Relaxed point defects in Ta3NbSe2 (P4mm)

Each is one defect in a periodic cell, named by the atoms that it adds and removes. Nearby atoms may have rearranged, and its site needn't be the most stable one. Unless it was free, the lattice is the bulk crystal's, which may come from another functional.

W in place of one Ta atom (Nb8Se16Ta23W), relaxed in r2SCAN+rVV10:
48
Lattice="6.7445 6.7445 0 -6.7445 6.7445 0 0 0 9.9446" pbc="T T T"
Ta -6.723 6.764 -0.001
Ta -1.686 1.689 1.508
Ta -5.053 5.055 1.507
Ta -1.681 5.062 1.499
Ta 1.691 5.068 1.505
W -5.053 8.433 1.516
Ta -1.674 8.433 1.504
Ta 1.691 8.433 1.502
Ta -1.681 11.805 1.498
Ta 0.02 0.019 3.116
Ta -3.365 3.377 3.129
Ta 0.019 3.358 3.115
Ta 3.359 3.358 3.107
Ta 0.003 6.745 3.127
Ta 3.38 6.747 3.127
Ta -3.385 6.762 3.111
Ta 0.004 10.122 3.127
Se -1.675 1.689 4.336
Se -5.054 5.067 4.334
Se -1.681 5.06 4.325
Se 1.69 5.056 4.331
Se -5.054 8.433 4.336
Se -1.686 8.433 4.329
Se 1.692 8.434 4.331
Se -1.68 11.807 4.324
Se -3.367 3.375 7.099
Se 0.007 3.374 7.117
Se -6.738 6.748 7.119
Se -3.368 6.749 7.115
Se 0.006 6.748 7.095
Se 3.378 6.747 7.096
Se -3.368 10.118 7.111
Se 0.005 10.119 7.095
Nb -1.684 1.689 8.27
Nb -5.053 5.058 8.269
Nb -1.681 5.062 8.266
Nb 1.692 5.064 8.265
Nb -5.052 8.434 8.278
Nb -1.678 8.434 8.264
Nb 1.691 8.433 8.257
Nb -1.682 11.804 8.265
Ta -3.364 3.378 9.926
Ta 0.022 3.359 9.943
Ta 0.004 6.745 9.924
Ta 3.38 6.746 9.924
Ta -3.383 6.764 9.941
Ta -3.383 10.104 9.939
Ta 0.004 10.122 9.924
